Relaxed surfaces of FeRuTiSi (F-43m)

Miller indices refer to the conventional cell with roughly a = 5.8 Å. A slab's termination, or an adsorbate's site, needn't be the most stable one. Unless it was free, the lattice is the bulk crystal's, which may come from another functional.

A (110) slab (7 Fe, 7 Ru, 7 Si and 7 Ti atoms), relaxed in r2SCAN:
28
Lattice="4.1164 0 0 0 5.8214 0 0 0 27.0491" pbc="T T F"
Ti 0 2.958 7.278
Ru 2.058 1.392 7.402
Si 0 5.789 7.365
Fe 2.058 4.448 7.49
Ti 2.058 0 9.418
Fe 0 1.477 9.382
Si 2.058 2.898 9.362
Ru 0 4.338 9.413
Ru 2.058 1.459 11.467
Ti 0 2.908 11.46
Fe 2.058 4.363 11.477
Si 0 5.816 11.471
Fe 0 1.45 13.525
Si 2.058 2.911 13.525
Ru 0 4.361 13.525
Ti 2.058 5.819 13.525
Ru 2.058 1.459 15.582
Ti 0 2.908 15.589
Fe 2.058 4.363 15.572
Si 0 5.816 15.578
Ti 2.058 0 17.631
Ru 0 4.338 17.636
Fe 0 1.477 17.667
Si 2.058 2.898 17.687
Ru 2.058 1.392 19.647
Fe 2.058 4.448 19.559
Si 0 5.789 19.684
Ti 0 2.958 19.771

A (111) slab (5 Fe, 5 Ru, 5 Si and 5 Ti atoms), relaxed in r2SCAN with the first 8 atoms held:
20
Lattice="4.1164 0 0 -2.0582 3.5649 0 0 0 30.6647" pbc="T T F"
Si 2.058 1.188 12.391
Fe 0 0 13.232
Ti 0 2.377 14.072
Ru 2.058 1.188 14.912
Si 0 0 15.752
Fe 0 2.377 16.593
Ti 2.058 1.188 17.433
Ru 0 0 18.273
Ti 2.058 1.188 7.416
Ru 0 0 8.264
Si 0 2.377 8.966
Fe 2.058 1.188 9.831
Ti 0 0 10.713
Ru 0 2.377 11.541
Si 0 2.377 19.142
Fe 2.058 1.188 19.94
Ti 0 0 20.812
Ru 0 2.377 21.661
Si 2.058 1.188 22.382
Fe 0 0 23.074

A (331) slab (8 Fe, 8 Ru, 8 Si and 8 Ti atoms), relaxed in r2SCAN with the first 12 atoms held:
32
Lattice="4.1164 0 0 2.0582 8.9714 0 0 0 25.0503" pbc="T T F"
Si 4.116 0.944 10.689
Fe 4.116 8.499 11.023
Ti 2.058 7.083 11.357
Ru 4.116 5.666 11.69
Si 2.058 4.25 12.024
Fe 4.116 2.833 12.358
Ti 2.058 1.417 12.692
Ru 0 0 13.026
Si 4.116 7.555 13.36
Fe 2.058 6.138 13.694
Ti 4.116 4.722 14.028
Ru 2.058 3.305 14.361
Ti 2.058 6.001 7.467
Ru 4.116 4.604 7.829
Si 2.058 3.188 8.014
Fe 4.116 1.972 8.469
Ti 2.058 0.484 8.584
Ru 2.058 7.999 9.041
Si 4.116 6.624 9.309
Fe 2.058 5.199 9.675
Ti 4.116 3.759 10.07
Ru 2.058 2.327 10.374
Si 4.116 1.911 14.727
Fe 2.058 0.538 15.035
Ti 2.058 8.02 15.359
Ru 4.116 6.568 15.73
Si 2.058 5.223 16.03
Fe 4.116 3.858 16.227
Ti 2.058 2.448 16.732
Ru 4.116 0.936 16.966
Si 4.116 8.522 17.26
Fe 2.058 7.268 17.473

A (100) slab (10 Fe, 10 Ru, 10 Si and 10 Ti atoms), relaxed in r2SCAN:
40
Lattice="5.8214 0 0 0 5.8214 0 0 0 29.2535" pbc="T T F"
Ru 4.366 4.366 7.542
Fe 4.366 1.455 7.621
Ti 0.039 0.06 8.689
Ti 2.872 2.851 8.689
Si 5.767 2.914 8.872
Si 2.966 5.818 8.872
Fe 1.455 1.455 10.241
Ru 1.455 4.366 10.219
Ru 4.366 1.455 10.285
Fe 4.366 4.366 10.256
Ti 0.004 2.913 11.717
Si 2.897 2.918 11.707
Si 0.014 5.814 11.707
Ti 2.907 5.819 11.717
Ru 1.455 1.455 13.172
Fe 4.366 1.455 13.178
Fe 1.455 4.366 13.171
Ru 4.366 4.366 13.167
Si 2.914 0 14.627
Ti 5.818 0 14.627
Ti 2.914 2.911 14.627
Si 5.818 2.911 14.627
Fe 1.455 1.455 16.083
Ru 4.366 1.455 16.087
Ru 1.455 4.366 16.081
Fe 4.366 4.366 16.076
Si 0.014 0.007 17.546
Ti 2.907 0.002 17.537
Ti 0.004 2.909 17.537
Si 2.897 2.904 17.546
Ru 1.455 1.455 19.035
Fe 4.366 1.455 18.998
Fe 1.455 4.366 19.012
Ru 4.366 4.366 18.969
Si 2.966 0.003 20.381
Si 5.767 2.907 20.381
Ti 2.872 2.971 20.565
Ti 0.039 5.761 20.565
Fe 4.366 4.366 21.632
Ru 4.366 1.455 21.711
